Relaxed surfaces of NaSn2AuCl6 (Pa-3)

Miller indices refer to the conventional cell with roughly a = 10.6 Å. A slab's termination, or an adsorbate's site, needn't be the most stable one. Unless it was free, the lattice is the bulk crystal's, which may come from another functional.

A (100) slab (4 Au, 24 Cl, 4 Na and 8 Sn atoms), relaxed in r2SCAN with the first 24 atoms held:
40
Lattice="10.6113 0 0 0 10.6113 0 0 0 27.5723" pbc="T T F"
Na 0 0 11.133
Au 5.306 0 11.133
Au 0 5.306 11.133
Na 5.306 5.306 11.133
Cl 6.888 3.21 11.971
Cl 9.029 8.516 11.971
Sn 9.116 3.81 12.629
Sn 6.801 9.116 12.629
Cl 3.21 4.468 12.716
Cl 2.095 9.774 12.716
Cl 9.774 1.582 13.229
Cl 6.143 6.888 13.229
Cl 4.468 1.582 14.344
Cl 0.838 6.888 14.344
Sn 3.81 3.81 14.944
Cl 8.516 4.468 14.857
Sn 1.495 9.116 14.944
Cl 7.401 9.774 14.857
Cl 1.582 3.21 15.601
Cl 3.723 8.516 15.601
Au 0 0 16.439
Na 5.306 0 16.439
Na 0 5.306 16.439
Au 5.306 5.306 16.439
Cl 3.48 0.657 7.375
Cl 1.826 5.963 7.375
Cl 4.583 3.653 9.053
Cl 0.722 8.959 9.053
Sn 3.85 1.419 9.541
Sn 1.456 6.724 9.541
Cl 1.603 2.039 10.192
Cl 3.703 7.344 10.192
Cl 6.908 2.039 17.38
Cl 9.009 7.344 17.38
Sn 9.156 1.419 18.031
Sn 6.761 6.724 18.031
Cl 9.889 3.653 18.519
Cl 6.028 8.959 18.519
Cl 8.785 0.657 20.198
Cl 7.132 5.963 20.198

A (110) slab (8 Au, 48 Cl, 8 Na and 16 Sn atoms), relaxed in r2SCAN with the first 52 atoms held:
80
Lattice="10.6113 0 0 0 15.0066 0 0 0 34.3037" pbc="T T F"
Cl 2.095 5.792 12.051
Cl 1.582 9.577 12.414
Cl 4.468 11.618 12.676
Cl 3.723 2.862 13.202
Sn 1.495 3.752 13.161
Cl 2.095 14.48 13.235
Sn 6.801 0 13.639
Cl 9.029 0.889 13.598
Cl 7.401 4.278 13.565
Cl 9.774 7.141 14.125
Cl 6.888 9.181 14.387
Cl 7.401 12.966 14.749
Cl 4.468 6.352 14.913
Au 0 3.752 15.276
Na 5.306 3.752 15.276
Sn 9.116 9.14 15.276
Au 0 11.255 15.276
Na 5.306 11.255 15.276
Sn 1.495 13.37 15.276
Cl 6.143 1.151 15.639
Cl 3.21 9.544 15.803
Cl 3.723 13.329 16.165
Cl 0.838 0.363 16.427
Sn 3.81 7.503 16.913
Cl 3.21 3.225 16.987
Cl 1.582 6.614 16.954
Cl 6.888 4.641 17.35
Cl 8.516 8.03 17.317
Sn 9.116 3.752 17.391
Cl 6.143 10.892 17.876
Cl 9.029 12.933 18.138
Cl 8.516 1.711 18.501
Cl 0.838 10.104 18.665
Na 0 0 19.028
Au 5.306 0 19.028
Sn 3.81 2.115 19.028
Na 0 7.503 19.028
Au 5.306 7.503 19.028
Sn 6.801 12.892 19.028
Cl 9.774 4.903 19.39
Cl 2.095 13.296 19.554
Cl 1.582 2.074 19.917
Cl 4.468 4.114 20.179
Cl 2.095 6.977 20.739
Cl 3.723 10.366 20.706
Sn 1.495 11.255 20.665
Sn 6.801 7.503 21.142
Cl 9.029 8.393 21.101
Cl 7.401 11.782 21.068
Cl 9.774 14.644 21.628
Cl 6.888 1.678 21.89
Cl 7.401 5.463 22.253
Cl 4.711 13.637 7.696
Cl 3.263 1.925 8.317
Cl 3.442 10.418 9.42
Sn 3.826 14.946 9.419
Cl 1.604 13.966 9.575
Cl 6.198 3.388 10.283
Cl 8.855 5.782 10.558
Cl 0.76 2.686 11.158
Na 0.111 0.115 11.472
Sn 6.678 5.319 11.514
Au 5.203 0.023 11.595
Na 0.056 7.486 11.584
Sn 3.852 9.577 11.556
Au 5.184 7.393 11.797
Au 10.49 3.862 22.506
Sn 9.158 1.678 22.748
Na 5.361 3.769 22.72
Au 10.509 11.232 22.708
Sn 1.372 5.936 22.79
Na 5.417 11.14 22.832
Cl 6.065 8.569 23.146
Cl 3.549 5.473 23.745
Cl 0.893 7.867 24.021
Cl 6.91 12.295 24.728
Cl 8.748 0.837 24.883
Sn 9.132 11.315 24.885
Cl 8.569 9.33 25.986
Cl 10.016 12.625 26.607

A (210) slab (12 Au, 72 Cl, 12 Na and 24 Sn atoms), relaxed in r2SCAN with the first 86 atoms held:
120
Lattice="10.6113 0 0 0 23.7276 0 0 0 33.8429" pbc="T T F"
Au 0 0 12.176
Na 5.306 0 12.176
Cl 9.774 3.579 12.156
Cl 4.468 8.285 12.196
Na 0 11.864 12.176
Au 5.306 11.864 12.176
Cl 6.143 15.443 12.156
Cl 4.468 2.582 12.654
Cl 0.838 14.445 12.654
Cl 6.888 5.432 13.049
Cl 9.029 17.296 13.049
Cl 2.095 10.823 13.633
Cl 3.21 22.687 13.633
Sn 9.116 5.112 13.88
Sn 6.801 16.976 13.88
Sn 6.801 11.195 14.182
Sn 9.116 23.059 14.182
Cl 6.888 0.188 14.425
Cl 9.029 12.052 14.425
Cl 3.21 5.328 14.507
Au 0 7.118 14.549
Na 5.306 7.118 14.549
Cl 2.095 17.192 14.507
Na 0 18.982 14.549
Au 5.306 18.982 14.549
Cl 7.401 8.908 14.59
Cl 8.516 20.772 14.59
Cl 1.582 2.185 14.673
Cl 3.723 14.049 14.673
Sn 3.81 3.042 14.915
Sn 1.495 14.905 14.915
Sn 1.495 9.125 15.217
Sn 3.81 20.988 15.217
Cl 8.516 3.413 15.465
Cl 7.401 15.277 15.465
Cl 3.723 8.804 16.048
Cl 1.582 20.668 16.048
Cl 6.143 11.655 16.443
Cl 9.774 23.519 16.443
Na 0 2.373 16.921
Au 5.306 2.373 16.921
Cl 6.143 5.952 16.901
Cl 0.838 10.657 16.942
Au 0 14.237 16.921
Na 5.306 14.237 16.921
Cl 9.774 17.816 16.901
Cl 4.468 22.521 16.942
Cl 0.838 4.954 17.4
Cl 4.468 16.818 17.4
Cl 9.029 7.805 17.795
Cl 6.888 19.669 17.795
Cl 2.095 1.332 18.378
Cl 3.21 13.196 18.378
Sn 6.801 7.485 18.625
Sn 9.116 19.349 18.625
Sn 6.801 1.704 18.928
Sn 9.116 13.568 18.928
Cl 9.029 2.561 19.17
Cl 6.888 14.424 19.17
Cl 2.095 7.701 19.253
Na 0 9.491 19.294
Au 5.306 9.491 19.294
Cl 8.516 11.281 19.336
Cl 3.21 19.565 19.253
Au 0 21.355 19.294
Na 5.306 21.355 19.294
Cl 7.401 23.145 19.336
Cl 3.723 4.558 19.418
Cl 1.582 16.421 19.418
Sn 1.495 5.414 19.661
Sn 3.81 17.278 19.661
Sn 3.81 11.497 19.963
Sn 1.495 23.361 19.963
Cl 7.401 5.786 20.21
Cl 8.516 17.65 20.21
Cl 1.582 11.177 20.794
Cl 3.723 23.041 20.794
Cl 6.143 2.164 21.189
Cl 9.774 14.028 21.189
Cl 9.774 8.325 21.647
Cl 0.838 1.166 21.687
Au 0 4.746 21.667
Na 5.306 4.746 21.667
Cl 4.468 13.03 21.687
Na 0 16.609 21.667
Au 5.306 16.609 21.667
Cl 5.982 1.435 7.354
Cl 0.656 23.626 8.001
Cl 4.66 11.708 8.053
Cl 8.826 3.36 8.404
Cl 3.533 8.056 8.709
Sn 6.661 2.654 9.217
Cl 2.158 2.773 9.671
Cl 3.262 14.652 9.695
Na 0.152 4.569 9.823
Cl 3.658 23.289 10.008
Sn 1.45 0.496 10.102
Cl 1.63 11.428 10.054
Sn 3.848 12.428 10.124
Au 5.159 4.486 10.237
Cl 7.438 0.834 10.644
Sn 3.79 6.648 10.551
Cl 1.435 6.532 11.209
Cl 6.741 10.077 22.634
Cl 2.132 15.775 23.199
Sn 9.095 9.961 23.292
Au 10.465 12.123 23.606
Sn 9.153 4.181 23.719
Sn 6.755 16.113 23.741
Cl 6.935 5.181 23.789
Cl 8.964 17.048 23.835
Na 5.457 12.04 24.019
Cl 8.568 1.957 24.148
Cl 7.463 13.836 24.172
Sn 1.355 13.955 24.626
Cl 8.839 8.553 25.134
Cl 3.521 13.249 25.439
Cl 9.965 4.902 25.79
Cl 5.961 16.711 25.842
Cl 0.677 15.174 26.489

A (111) slab (8 Au, 48 Cl, 8 Na and 16 Sn atoms), relaxed in r2SCAN with the first 30 atoms held:
80
Lattice="15.0066 0 0 7.5033 12.9961 0 0 0 28.6323" pbc="T T F"
Sn 9.618 1.221 12.116
Sn 3.752 4.056 12.116
Sn 9.14 7.719 12.116
Cl 5.792 2.925 12.676
Cl 9.577 3.554 12.676
Cl 7.141 6.517 12.676
Cl 15.896 6.821 13.536
Cl 12.966 8.815 13.536
Cl 16.158 10.356 13.536
Sn 0 0 13.843
Cl 10.728 0.533 14.129
Cl 2.6 3.439 14.129
Cl 9.181 9.025 14.129
Na 7.503 4.332 14.316
Na 15.007 4.332 14.316
Na 11.255 10.83 14.316
Na 18.758 10.83 14.316
Cl 12.406 5.225 14.504
Cl 19.285 8.131 14.504
Cl 13.329 12.636 14.504
Sn 15.007 8.664 14.789
Cl 14.117 1.843 15.096
Cl 21.359 11.305 15.096
Cl 9.544 12.845 15.096
Cl 7.866 2.147 15.956
Cl 5.43 5.111 15.956
Cl 9.214 5.739 15.956
Sn 5.866 0.945 16.516
Sn 11.255 4.608 16.516
Sn 5.389 7.443 16.516
Cl 19.988 12.678 7.313
Cl 8.502 11.182 7.467
Cl 15.292 1.491 8.206
Na 12.697 2.286 8.317
Cl 12.667 12.628 8.448
Cl 12.761 4.915 8.466
Na 15.072 8.441 8.485
Cl 20.321 9.336 8.575
Sn 21.822 12.223 8.79
Na 2.585 0.167 9.062
Cl 16.944 10.009 9.437
Cl 12.865 9.302 9.659
Cl 15.636 6.314 9.897
Cl 2.899 2.51 10.509
Sn 18.894 8.919 10.451
Cl 11.443 1.334 10.552
Cl 8.19 9.231 10.581
Sn 13.135 11.546 10.566
Sn 13.486 5.524 10.744
Cl 10.877 11.7 11.415
Au 22.119 12.474 11.356
Cl 14.374 3.451 11.532
Au 18.763 6.572 11.537
Cl 19.478 10.894 11.683
Au 15.123 12.642 11.771
Au 11.462 6.67 11.863
Cl 11.652 9.882 16.831
Cl 15.613 5.047 16.855
Cl 17.931 11.037 17.016
Au 11.554 2.124 17.109
Au 7.517 8.779 17.136
Au 3.649 2.079 17.261
Au 14.728 8.441 17.355
Cl 12.099 6.267 17.932
Cl 18.515 7.353 17.906
Cl 14.486 12.319 17.866
Sn 19.202 12.77 18.143
Sn 9.602 9.893 18.176
Sn 16.635 3.338 18.26
Cl 14.634 2.204 18.794
Cl 21.022 11.452 18.791
Cl 9.775 12.176 18.77
Sn 14.626 8.446 19.921
Cl 10.354 8.804 20.104
Cl 17.004 4.615 20.175
Cl 18.09 12.899 20.281
Na 15.752 11.689 20.383
Cl 16.751 9.149 20.788
Cl 13.478 10.354 20.836
Cl 13.952 6.757 21.352
